Relaxed structures from a DFT study of an adlayer of RuCp on Ru(10-15)

They can include metastable forms and reference structures, such as a clean host or a free molecule. Learned potentials proposed many of the starting structures, and made any amorphous part.

A slab (C25H25Ru105), relaxed in rev-vdW-DF2 with the first 50 atoms held:
155
Lattice="14.2115 0 0 -6.4626 11.9131 0 0 0 27.5" pbc="T T F"
Ru 7.378 0.919 6
Ru 6.086 3.301 6
Ru 4.793 5.684 6
Ru 3.501 8.067 6
Ru 2.208 10.449 6
Ru 0.273 0.148 6.134
Ru -1.02 2.53 6.134
Ru -2.312 4.913 6.134
Ru -3.605 7.296 6.134
Ru -4.897 9.678 6.134
Ru 4.793 1.058 6.803
Ru 3.501 3.441 6.803
Ru 2.208 5.824 6.803
Ru 0.916 8.206 6.803
Ru -0.377 10.589 6.803
Ru 11.899 0.287 6.937
Ru 10.607 2.67 6.937
Ru 9.314 5.053 6.937
Ru 8.022 7.435 6.937
Ru 6.729 9.818 6.937
Ru 2.208 1.198 7.607
Ru 0.916 3.581 7.607
Ru -0.377 5.963 7.607
Ru -1.669 8.346 7.607
Ru -2.962 10.729 7.607
Ru 9.314 0.427 7.741
Ru 8.022 2.81 7.741
Ru 6.729 5.192 7.741
Ru 5.437 7.575 7.741
Ru 4.144 9.957 7.741
Ru -0.377 1.338 8.41
Ru -1.669 3.72 8.41
Ru -2.962 6.103 8.41
Ru -4.254 8.485 8.41
Ru -5.547 10.868 8.41
Ru 6.729 0.567 8.544
Ru 5.437 2.949 8.544
Ru 4.144 5.332 8.544
Ru 2.852 7.714 8.544
Ru 1.559 10.097 8.544
Ru 11.25 1.477 9.214
Ru 9.957 3.86 9.214
Ru 8.665 6.242 9.214
Ru 7.372 8.625 9.214
Ru 6.08 11.008 9.214
Ru 4.144 0.706 9.348
Ru 2.852 3.089 9.348
Ru 1.559 5.471 9.348
Ru 0.267 7.854 9.348
Ru -1.026 10.237 9.348
Ru 8.686 1.618 10.015
Ru 7.373 4.002 10.009
Ru 6.069 6.372 10.016
Ru 4.8 8.779 10.006
Ru 3.49 11.146 10.031
Ru 1.565 0.85 10.132
Ru 0.268 3.233 10.127
Ru -1.022 5.611 10.14
Ru -2.312 8 10.131
Ru -3.611 10.38 10.126
Ru 6.079 1.757 10.791
Ru 4.783 4.13 10.817
Ru 3.483 6.514 10.808
Ru 2.202 8.905 10.824
Ru 0.907 11.277 10.814
Ru 13.168 0.983 10.93
Ru 10.595 5.753 10.932
Ru 9.311 8.134 10.942
Ru 7.997 10.51 10.949
Ru 11.877 3.36 10.969
Ru 3.472 1.875 11.63
Ru 2.207 4.283 11.62
Ru 0.877 6.648 11.631
Ru -0.378 9.048 11.619
Ru -1.708 11.423 11.639
Ru 9.296 3.488 11.729
Ru 6.693 8.276 11.699
Ru 10.57 1.115 11.8
Ru 7.992 5.878 11.756
Ru 5.419 10.63 11.757
Ru -4.272 11.555 12.343
Ru 0.879 1.976 12.382
Ru -0.423 4.433 12.401
Ru -1.68 6.734 12.401
Ru -3.024 9.219 12.38
Ru 7.966 1.24 12.464
Ru 6.7 3.612 12.509
Ru 5.362 5.985 12.546
Ru 4.125 8.402 12.467
Ru 2.805 10.764 12.568
Ru 12.536 2.134 13.113
Ru 11.271 4.624 13.104
Ru 9.924 6.916 13.116
Ru 8.701 9.349 13.104
Ru 7.374 11.763 13.09
Ru 5.47 1.424 13.222
Ru 4.154 3.802 13.251
Ru 2.844 6.18 13.252
Ru 1.564 8.553 13.259
Ru 0.276 10.947 13.251
Ru 8.655 4.746 14.013
Ru 7.396 7.088 13.988
Ru 1.613 3.862 14.059
Ru -1.023 8.709 14.058
Ru 4.884 11.85 14.088
H 5.206 9.071 14.299
H 9.821 2.147 14.45
C 6.003 8.521 14.807
H 7.63 10.119 14.751
C 9.393 2.946 15.043
C 7.356 9.04 14.968
H 7.243 2.349 15.248
C 8.036 3.067 15.444
C 10.122 4.081 15.536
H 11.212 4.211 15.526
H -3.202 10.097 15.51
H -0.14 2.062 15.641
H 8.976 0.656 15.714
H 2.528 1.597 15.716
H -3.097 7.387 15.722
C 5.853 7.389 15.661
C -2.315 9.501 15.713
C 2.042 2.564 15.821
C 0.632 2.81 15.793
H 4.947 6.798 15.771
C -2.259 8.073 15.827
H 3.15 9.98 15.836
C 9.98 0.279 15.862
C 0.419 4.214 15.937
H -0.549 4.705 15.914
C 8.006 8.195 15.937
C -0.99 10.011 15.899
H -0.709 11.065 15.912
C 2.7 3.824 16.015
C 3.846 10.808 15.953
C 11.183 1.028 16.076
H 3.774 3.972 16.128
C 7.892 4.307 16.116
C 1.695 4.847 16.079
C -0.896 7.698 16.053
C -0.113 8.895 16.106
H 11.283 2.1 16.174
C 9.179 4.939 16.189
H 1.873 5.912 16.222
H -0.52 6.691 16.181
C 12.239 0.096 16.281
H 9.018 8.333 16.313
H 0.955 8.953 16.303
C 5.22 10.709 16.275
C 7.08 7.209 16.357
H 13.273 0.335 16.521
H 6.952 4.663 16.521
H 5.75 9.808 16.538
H 9.421 5.872 16.689
H 7.272 6.465 17.12

A slab (C30H30Ru106), relaxed in rev-vdW-DF2 with the first 50 atoms held:
166
Lattice="14.2115 0 0 -6.4626 11.9131 0 0 0 27.5" pbc="T T F"
Ru 7.378 0.919 6
Ru 6.086 3.301 6
Ru 4.793 5.684 6
Ru 3.501 8.067 6
Ru 2.208 10.449 6
Ru 0.273 0.148 6.134
Ru -1.02 2.53 6.134
Ru -2.312 4.913 6.134
Ru -3.605 7.296 6.134
Ru -4.897 9.678 6.134
Ru 4.793 1.058 6.803
Ru 3.501 3.441 6.803
Ru 2.208 5.824 6.803
Ru 0.916 8.206 6.803
Ru -0.377 10.589 6.803
Ru 11.899 0.287 6.937
Ru 10.607 2.67 6.937
Ru 9.314 5.053 6.937
Ru 8.022 7.435 6.937
Ru 6.729 9.818 6.937
Ru 2.208 1.198 7.607
Ru 0.916 3.581 7.607
Ru -0.377 5.963 7.607
Ru -1.669 8.346 7.607
Ru -2.962 10.729 7.607
Ru 9.314 0.427 7.741
Ru 8.022 2.81 7.741
Ru 6.729 5.192 7.741
Ru 5.437 7.575 7.741
Ru 4.144 9.957 7.741
Ru -0.377 1.338 8.41
Ru -1.669 3.72 8.41
Ru -2.962 6.103 8.41
Ru -4.254 8.485 8.41
Ru -5.547 10.868 8.41
Ru 6.729 0.567 8.544
Ru 5.437 2.949 8.544
Ru 4.144 5.332 8.544
Ru 2.852 7.714 8.544
Ru 1.559 10.097 8.544
Ru 11.25 1.477 9.214
Ru 9.957 3.86 9.214
Ru 8.665 6.242 9.214
Ru 7.372 8.625 9.214
Ru 6.08 11.008 9.214
Ru 4.144 0.706 9.348
Ru 2.852 3.089 9.348
Ru 1.559 5.471 9.348
Ru 0.267 7.854 9.348
Ru -1.026 10.237 9.348
Ru 8.674 1.632 10.009
Ru 7.372 4.001 10.024
Ru 6.1 6.382 10.015
Ru 4.783 8.763 10.013
Ru 3.488 11.139 10.009
Ru 1.568 0.85 10.136
Ru 0.277 3.224 10.143
Ru -1.025 5.62 10.131
Ru -2.309 7.995 10.14
Ru -3.607 10.383 10.146
Ru 6.075 1.759 10.812
Ru 4.782 4.127 10.813
Ru 3.489 6.514 10.8
Ru 2.193 8.898 10.822
Ru 0.897 11.276 10.797
Ru 13.192 0.987 10.939
Ru 11.871 3.364 10.95
Ru 10.58 5.749 10.926
Ru 8.002 10.517 10.919
Ru 9.288 8.123 10.965
Ru 2.186 4.264 11.62
Ru 0.917 6.657 11.621
Ru -0.378 9.05 11.631
Ru -1.702 11.422 11.622
Ru 10.568 1.122 11.701
Ru 3.483 1.885 11.667
Ru 6.706 8.251 11.729
Ru 9.294 3.489 11.761
Ru 7.996 5.888 11.787
Ru 5.41 10.648 11.75
Ru -0.404 4.409 12.344
Ru 0.881 2.034 12.397
Ru -2.982 9.165 12.362
Ru -4.292 11.538 12.388
Ru 7.989 1.242 12.465
Ru 5.394 5.996 12.464
Ru -1.72 6.777 12.462
Ru 4.113 8.377 12.516
Ru 2.799 10.777 12.524
Ru 6.688 3.629 12.566
Ru 12.575 2.192 13.091
Ru 11.226 4.604 13.093
Ru 9.954 6.913 13.113
Ru 8.669 9.385 13.088
Ru 7.341 11.682 13.113
Ru 2.891 6.212 13.244
Ru 5.449 1.458 13.253
Ru 4.157 3.781 13.252
Ru 1.556 8.545 13.273
Ru 0.306 10.967 13.266
Ru 6.069 9.513 14.007
Ru 4.808 11.845 13.989
Ru 8.765 4.723 14.086
Ru 0.301 6.342 14.128
Ru -0.922 8.663 14.128
Ru 3.003 1.403 14.198
H 9.06 1.895 14.316
H 1.555 3.796 14.54
H 7.188 6.903 14.456
H -3.249 10.446 14.491
H 11.443 2.973 14.689
C 9.872 1.357 14.814
C 11.223 1.888 14.94
C 6.775 7.712 15.047
C -2.419 9.961 15.008
H -0.863 11.624 14.978
C 1.115 4.573 15.153
H 4.622 7.149 15.242
C -1.11 10.561 15.214
H -1.01 3.907 15.366
C 5.422 7.853 15.452
C 7.519 8.841 15.534
H 8.609 8.964 15.518
C -0.242 4.644 15.575
C 9.747 0.241 15.692
H 0.632 2.331 15.704
C 1.811 5.71 15.673
H 2.896 5.865 15.666
H 6.402 5.385 15.77
H 2.39 11.551 15.82
C 11.896 1.074 15.923
C 1.602 1.896 15.898
H 7.148 2.819 15.89
C 7.423 5.044 15.899
H -3.357 8.137 15.928
C -2.503 8.807 15.85
H -5.357 11.625 15.925
C 1.845 0.502 16.034
C 7.813 3.675 15.984
C 2.849 2.583 16.102
C 8.6 5.842 16.066
C 5.293 9.097 16.121
H 3.017 3.651 16.153
C 9.703 4.96 16.233
H 8.656 6.916 16.153
C -0.418 9.74 16.163
C 6.588 9.712 16.188
H 12.915 1.216 16.278
C 9.202 3.636 16.253
C -0.413 5.846 16.298
C 0.847 6.525 16.344
C 10.986 0.087 16.373
C 3.212 0.332 16.367
C 3.847 1.6 16.353
H 10.735 5.256 16.409
H 9.779 2.759 16.497
H 4.358 9.468 16.521
H 0.588 9.919 16.537
H 4.89 1.798 16.587
C -1.289 8.703 16.572
H -1.353 6.167 16.728
H 6.842 10.645 16.68
H -2.783 11.317 16.653
H 1.066 7.465 16.84
H 4.737 11.271 17.145
H -1.062 7.969 17.334

A slab (C30H30Ru106), relaxed in rev-vdW-DF2 with the first 50 atoms held:
166
Lattice="14.2115 0 0 -6.4626 11.9131 0 0 0 27.5" pbc="T T F"
Ru 7.378 0.919 6
Ru 6.086 3.301 6
Ru 4.793 5.684 6
Ru 3.501 8.067 6
Ru 2.208 10.449 6
Ru 0.273 0.148 6.134
Ru -1.02 2.53 6.134
Ru -2.312 4.913 6.134
Ru -3.605 7.296 6.134
Ru -4.897 9.678 6.134
Ru 4.793 1.058 6.803
Ru 3.501 3.441 6.803
Ru 2.208 5.824 6.803
Ru 0.916 8.206 6.803
Ru -0.377 10.589 6.803
Ru 11.899 0.287 6.937
Ru 10.607 2.67 6.937
Ru 9.314 5.053 6.937
Ru 8.022 7.435 6.937
Ru 6.729 9.818 6.937
Ru 2.208 1.198 7.607
Ru 0.916 3.581 7.607
Ru -0.377 5.963 7.607
Ru -1.669 8.346 7.607
Ru -2.962 10.729 7.607
Ru 9.314 0.427 7.741
Ru 8.022 2.81 7.741
Ru 6.729 5.192 7.741
Ru 5.437 7.575 7.741
Ru 4.144 9.957 7.741
Ru -0.377 1.338 8.41
Ru -1.669 3.72 8.41
Ru -2.962 6.103 8.41
Ru -4.254 8.485 8.41
Ru -5.547 10.868 8.41
Ru 6.729 0.567 8.544
Ru 5.437 2.949 8.544
Ru 4.144 5.332 8.544
Ru 2.852 7.714 8.544
Ru 1.559 10.097 8.544
Ru 11.25 1.477 9.214
Ru 9.957 3.86 9.214
Ru 8.665 6.242 9.214
Ru 7.372 8.625 9.214
Ru 6.08 11.008 9.214
Ru 4.144 0.706 9.348
Ru 2.852 3.089 9.348
Ru 1.559 5.471 9.348
Ru 0.267 7.854 9.348
Ru -1.026 10.237 9.348
Ru 8.674 1.632 10.019
Ru 7.371 3.998 10.028
Ru 6.101 6.381 10.02
Ru 4.785 8.762 10.017
Ru 3.491 11.137 10.013
Ru 1.568 0.85 10.13
Ru 0.273 3.231 10.129
Ru -1.025 5.617 10.126
Ru -2.316 7.992 10.126
Ru -3.604 10.372 10.136
Ru 6.071 1.756 10.821
Ru 4.78 4.129 10.816
Ru 3.487 6.516 10.803
Ru 2.194 8.906 10.815
Ru 0.906 11.283 10.804
Ru 13.188 0.987 10.932
Ru 11.874 3.365 10.949
Ru 10.578 5.747 10.931
Ru 8.015 10.511 10.929
Ru 9.293 8.118 10.963
Ru 3.479 1.884 11.649
Ru 2.175 4.267 11.628
Ru 0.918 6.663 11.619
Ru -0.366 9.066 11.594
Ru -1.692 11.405 11.622
Ru 10.571 1.116 11.703
Ru 6.706 8.248 11.733
Ru 9.292 3.481 11.763
Ru 7.991 5.882 11.797
Ru 5.417 10.648 11.762
Ru -0.393 4.414 12.35
Ru 0.854 2.064 12.368
Ru -1.719 6.767 12.44
Ru -2.974 9.177 12.388
Ru -4.267 11.491 12.371
Ru 7.979 1.254 12.476
Ru 5.386 5.998 12.47
Ru 4.104 8.381 12.52
Ru 2.821 10.787 12.526
Ru 6.669 3.619 12.578
Ru 12.589 2.206 13.088
Ru 11.225 4.597 13.095
Ru 9.966 6.917 13.119
Ru 8.696 9.365 13.095
Ru 7.369 11.681 13.107
Ru 5.399 1.451 13.251
Ru 4.145 3.766 13.256
Ru 2.882 6.202 13.257
Ru 1.54 8.555 13.267
Ru 0.305 10.902 13.34
Ru -1.002 8.675 14.024
Ru 6.081 9.518 14.016
Ru 4.859 11.87 13.987
Ru 2.756 1.482 14.125
Ru 8.763 4.715 14.087
Ru 0.271 6.417 14.133
H 9.12 1.909 14.302
H 7.175 6.896 14.451
H 11.51 3.011 14.717
H -1.852 11.373 14.72
C 9.932 1.379 14.809
H 1.187 3.774 14.756
C 11.276 1.925 14.951
C 6.763 7.703 15.045
H 4.601 7.156 15.223
C -1.063 10.806 15.207
C 0.917 4.666 15.307
C 5.406 7.854 15.436
H -5.994 11.737 15.362
H 2.933 5.653 15.519
H 8.603 8.932 15.543
C 1.337 0.433 15.628
H 6.903 0.522 15.551
C 1.837 5.723 15.603
C 7.512 8.82 15.55
C 9.824 0.243 15.663
H -1.276 4.433 15.747
H -3.501 10.833 15.668
C 0.177 11.381 15.664
H 2.498 11.513 15.744
C -0.373 5.034 15.809
H 6.414 5.42 15.782
C -3.796 11.867 15.794
C 11.951 1.107 15.929
C 1.329 1.82 15.919
H 0.447 2.446 15.909
H 7.106 2.854 15.931
C 7.431 5.067 15.901
C 7.796 3.693 15.996
C -1.309 9.6 15.989
C 8.623 5.845 16.053
H 8.708 6.918 16.126
C 5.282 9.094 16.113
C 3.483 1.054 16.219
C 9.711 4.943 16.221
C 1.086 6.779 16.219
H -2.311 9.191 16.168
C 6.584 9.692 16.203
H 12.96 1.261 16.299
C 2.654 2.214 16.281
C 9.185 3.628 16.256
C 11.055 0.103 16.359
H 10.746 5.23 16.396
C -0.269 6.339 16.365
H 4.536 1.003 16.483
H 9.743 2.74 16.504
H 1.483 7.739 16.536
H 4.346 9.474 16.508
H 2.966 3.209 16.587
H 6.848 10.611 16.717
H -1.083 6.903 16.808
C 0.637 10.564 16.76
C -0.253 9.531 16.966
H 4.809 11.28 17.123
H 1.522 10.752 17.367
H -0.175 8.784 17.754

A slab (C30H30Ru106), relaxed in rev-vdW-DF2 with the first 50 atoms held:
166
Lattice="14.2115 0 0 -6.4626 11.9131 0 0 0 27.5" pbc="T T F"
Ru 7.378 0.919 6
Ru 6.086 3.301 6
Ru 4.793 5.684 6
Ru 3.501 8.067 6
Ru 2.208 10.449 6
Ru 0.273 0.148 6.134
Ru -1.02 2.53 6.134
Ru -2.312 4.913 6.134
Ru -3.605 7.296 6.134
Ru -4.897 9.678 6.134
Ru 4.793 1.058 6.803
Ru 3.501 3.441 6.803
Ru 2.208 5.824 6.803
Ru 0.916 8.206 6.803
Ru -0.377 10.589 6.803
Ru 11.899 0.287 6.937
Ru 10.607 2.67 6.937
Ru 9.314 5.053 6.937
Ru 8.022 7.435 6.937
Ru 6.729 9.818 6.937
Ru 2.208 1.198 7.607
Ru 0.916 3.581 7.607
Ru -0.377 5.963 7.607
Ru -1.669 8.346 7.607
Ru -2.962 10.729 7.607
Ru 9.314 0.427 7.741
Ru 8.022 2.81 7.741
Ru 6.729 5.192 7.741
Ru 5.437 7.575 7.741
Ru 4.144 9.957 7.741
Ru -0.377 1.338 8.41
Ru -1.669 3.72 8.41
Ru -2.962 6.103 8.41
Ru -4.254 8.485 8.41
Ru -5.547 10.868 8.41
Ru 6.729 0.567 8.544
Ru 5.437 2.949 8.544
Ru 4.144 5.332 8.544
Ru 2.852 7.714 8.544
Ru 1.559 10.097 8.544
Ru 11.25 1.477 9.214
Ru 9.957 3.86 9.214
Ru 8.665 6.242 9.214
Ru 7.372 8.625 9.214
Ru 6.08 11.008 9.214
Ru 4.144 0.706 9.348
Ru 2.852 3.089 9.348
Ru 1.559 5.471 9.348
Ru 0.267 7.854 9.348
Ru -1.026 10.237 9.348
Ru 8.683 1.623 10.013
Ru 7.367 3.999 10.015
Ru 6.078 6.376 10.007
Ru 4.791 8.779 10.013
Ru 3.497 11.149 10.027
Ru 1.566 0.847 10.131
Ru 0.282 3.227 10.149
Ru -1.029 5.618 10.128
Ru -2.307 7.997 10.142
Ru -3.609 10.386 10.145
Ru 6.07 1.748 10.793
Ru 4.771 4.137 10.814
Ru 3.489 6.51 10.802
Ru 2.192 8.907 10.825
Ru 0.911 11.275 10.805
Ru 13.175 0.985 10.931
Ru 10.587 5.755 10.929
Ru 9.306 8.13 10.939
Ru 7.995 10.512 10.941
Ru 11.87 3.358 10.961
Ru 2.186 4.268 11.617
Ru 0.915 6.652 11.627
Ru -0.376 9.049 11.626
Ru -1.7 11.418 11.621
Ru 3.479 1.889 11.669
Ru 9.292 3.492 11.728
Ru 7.998 5.891 11.75
Ru 6.689 8.278 11.703
Ru 10.572 1.117 11.794
Ru 5.421 10.637 11.761
Ru -0.416 4.422 12.34
Ru 0.874 2.008 12.399
Ru -1.709 6.776 12.441
Ru -2.996 9.176 12.362
Ru -4.283 11.569 12.39
Ru 7.99 1.229 12.459
Ru 6.656 3.61 12.525
Ru 5.406 6.01 12.513
Ru 4.108 8.381 12.472
Ru 2.832 10.8 12.551
Ru 12.564 2.152 13.092
Ru 11.235 4.596 13.103
Ru 9.925 6.91 13.122
Ru 8.697 9.345 13.091
Ru 7.357 11.759 13.102
Ru 5.452 1.445 13.24
Ru 4.156 3.781 13.252
Ru 2.895 6.212 13.253
Ru 1.554 8.538 13.276
Ru 0.317 10.97 13.264
Ru 8.621 4.745 14.003
Ru 7.389 7.103 13.993
Ru 0.292 6.336 14.131
Ru -0.921 8.661 14.122
Ru 4.886 11.908 14.093
Ru 3.039 1.425 14.221
H 5.202 9.106 14.269
H 9.723 2.143 14.503
H 1.545 3.757 14.495
H -3.194 10.497 14.524
H 7.619 10.147 14.701
C 5.994 8.555 14.787
C 7.352 9.065 14.938
C -2.374 9.989 15.032
H -0.776 11.613 15.018
C 9.3 2.954 15.083
C 1.102 4.532 15.109
H 7.14 2.397 15.249
C -1.048 10.551 15.231
H -1.006 3.832 15.291
C 7.94 3.104 15.459
C -0.256 4.584 15.529
C 10.035 4.09 15.568
H 11.121 4.217 15.571
H 2.872 5.838 15.645
C 1.789 5.663 15.655
C 5.834 7.447 15.667
H 8.962 0.592 15.752
H 0.679 2.282 15.807
H 4.928 6.859 15.786
C -2.47 8.815 15.843
C 9.988 0.269 15.892
H -3.323 8.144 15.889
H 3.297 9.951 15.859
C 1.676 1.892 15.967
C 7.981 8.255 15.952
C 3.942 10.82 15.972
C 1.99 0.514 16.117
C 11.147 1.089 16.084
C 2.898 2.637 16.108
H 3.017 3.711 16.137
C 7.8 4.36 16.105
C -0.358 9.69 16.147
H -5.175 11.598 16.072
H 11.186 2.163 16.181
C 9.096 4.972 16.19
C 12.264 0.229 16.263
C 3.95 1.707 16.341
C -0.44 5.772 16.275
C 0.818 6.456 16.342
C 5.329 10.808 16.262
C 3.376 0.413 16.395
C 7.052 7.282 16.382
H 8.979 8.413 16.351
H 13.282 0.548 16.472
H 4.99 1.958 16.536
H 6.858 4.743 16.479
C -1.249 8.663 16.544
H 0.656 9.844 16.509
H 5.921 9.941 16.506
H 9.346 5.913 16.668
H -1.386 6.08 16.709
H -2.564 11.426 16.675
H 1.034 7.382 16.865
H 7.234 6.551 17.162
H -1.033 7.903 17.282

A slab (C30H30Ru106), relaxed in rev-vdW-DF2 with the first 50 atoms held:
166
Lattice="14.2115 0 0 -6.4626 11.9131 0 0 0 27.5" pbc="T T F"
Ru 7.378 0.919 6
Ru 6.086 3.301 6
Ru 4.793 5.684 6
Ru 3.501 8.067 6
Ru 2.208 10.449 6
Ru 0.273 0.148 6.134
Ru -1.02 2.53 6.134
Ru -2.312 4.913 6.134
Ru -3.605 7.296 6.134
Ru -4.897 9.678 6.134
Ru 4.793 1.058 6.803
Ru 3.501 3.441 6.803
Ru 2.208 5.824 6.803
Ru 0.916 8.206 6.803
Ru -0.377 10.589 6.803
Ru 11.899 0.287 6.937
Ru 10.607 2.67 6.937
Ru 9.314 5.053 6.937
Ru 8.022 7.435 6.937
Ru 6.729 9.818 6.937
Ru 2.208 1.198 7.607
Ru 0.916 3.581 7.607
Ru -0.377 5.963 7.607
Ru -1.669 8.346 7.607
Ru -2.962 10.729 7.607
Ru 9.314 0.427 7.741
Ru 8.022 2.81 7.741
Ru 6.729 5.192 7.741
Ru 5.437 7.575 7.741
Ru 4.144 9.957 7.741
Ru -0.377 1.338 8.41
Ru -1.669 3.72 8.41
Ru -2.962 6.103 8.41
Ru -4.254 8.485 8.41
Ru -5.547 10.868 8.41
Ru 6.729 0.567 8.544
Ru 5.437 2.949 8.544
Ru 4.144 5.332 8.544
Ru 2.852 7.714 8.544
Ru 1.559 10.097 8.544
Ru 11.25 1.477 9.214
Ru 9.957 3.86 9.214
Ru 8.665 6.242 9.214
Ru 7.372 8.625 9.214
Ru 6.08 11.008 9.214
Ru 4.144 0.706 9.348
Ru 2.852 3.089 9.348
Ru 1.559 5.471 9.348
Ru 0.267 7.854 9.348
Ru -1.026 10.237 9.348
Ru 8.665 1.62 10.031
Ru 7.395 4.003 10.009
Ru 6.072 6.38 10.018
Ru 4.781 8.753 10.009
Ru 3.506 11.169 10.015
Ru 1.569 0.841 10.124
Ru 0.271 3.238 10.127
Ru -1.027 5.613 10.132
Ru -2.32 7.982 10.134
Ru -3.603 10.381 10.13
Ru 6.08 1.752 10.815
Ru 4.77 4.13 10.801
Ru 3.476 6.517 10.833
Ru 2.204 8.914 10.773
Ru 0.906 11.292 10.816
Ru 13.163 0.988 10.935
Ru 11.874 3.375 10.937
Ru 9.305 8.129 10.937
Ru 8.025 10.505 10.919
Ru 10.59 5.741 10.962
Ru 3.466 1.883 11.638
Ru 2.209 4.273 11.638
Ru 0.919 6.659 11.599
Ru -0.423 9.036 11.622
Ru -1.667 11.42 11.626
Ru 7.989 5.867 11.728
Ru 5.398 10.642 11.715
Ru 10.58 1.11 11.78
Ru 9.284 3.507 11.794
Ru 6.693 8.274 11.763
Ru 0.893 2.031 12.327
Ru -0.431 4.388 12.441
Ru -1.688 6.812 12.426
Ru -2.986 9.111 12.376
Ru -4.299 11.578 12.38
Ru 6.687 3.624 12.464
Ru 5.385 5.988 12.511
Ru 4.134 8.441 12.489
Ru 2.825 10.787 12.467
Ru 7.976 1.251 12.568
Ru 12.508 2.211 13.088
Ru 11.265 4.542 13.123
Ru 9.972 6.985 13.106
Ru 8.643 9.289 13.114
Ru 7.421 11.72 13.058
Ru 5.45 1.406 13.249
Ru 4.166 3.807 13.248
Ru 1.536 8.574 13.227
Ru 0.268 10.958 13.248
Ru 2.8 6.158 13.355
Ru 0.268 6.338 14.036
Ru 7.323 7.121 14.003
Ru 6.145 9.491 14.012
Ru 10.074 2.397 14.126
Ru -2.311 11.047 14.072
Ru 1.539 3.944 14.159
H 8.145 4.342 14.395
H 4.101 11.518 14.4
H 12.993 0.642 14.687
H 1.33 0.958 14.72
C 4.901 10.999 14.924
C 6.278 11.469 14.949
C 7.858 5.225 14.962
H 1.962 8.94 14.971
C 1.418 1.934 15.202
H 4.119 7.425 15.243
C 1.895 7.778 15.206
H -1.816 8.401 15.205
H 9.88 6.211 15.305
H 3.647 2.159 15.357
H 5.678 4.921 15.369
C 8.78 6.264 15.367
C 6.576 5.524 15.492
C -2.011 9.416 15.546
H -0.709 2.551 15.596
C 2.655 2.566 15.551
C 0.355 2.751 15.702
C 3.143 7.181 15.664
H -4.249 9.449 15.685
H 8.872 0.159 15.791
H 7.545 2.506 15.759
C -3.305 9.977 15.798
H 0.052 10.303 15.799
C -1.032 10.433 15.811
C 9.318 1.141 15.935
C 8.614 2.383 15.917
C 4.782 9.937 15.858
C 6.982 10.644 15.899
C 8.021 7.223 16.123
H 3.872 9.407 16.118
C 10.685 1.422 16.214
C 9.56 3.411 16.186
C 6.667 6.76 16.182
C 0.882 7.424 16.191
H 8.028 10.755 16.175
C -3.135 11.34 16.181
C -1.734 11.627 16.182
C 10.841 2.826 16.312
C 2.346 3.762 16.265
H -0.087 7.909 16.281
H 11.467 0.707 16.408
C 0.925 3.878 16.357
H 9.353 4.45 16.371
C 6.059 9.724 16.445
H 2.541 0.121 16.456
H 5.192 0.659 16.461
H 11.756 3.361 16.552
H 8.422 8.11 16.606
H 3.071 4.451 16.672
H 5.834 7.225 16.693
H 0.378 4.676 16.843
C 2.903 6.64 16.946
H 6.289 9.01 17.227
C 1.548 6.78 17.264
H 3.66 6.202 17.599
H 1.081 6.471 18.199
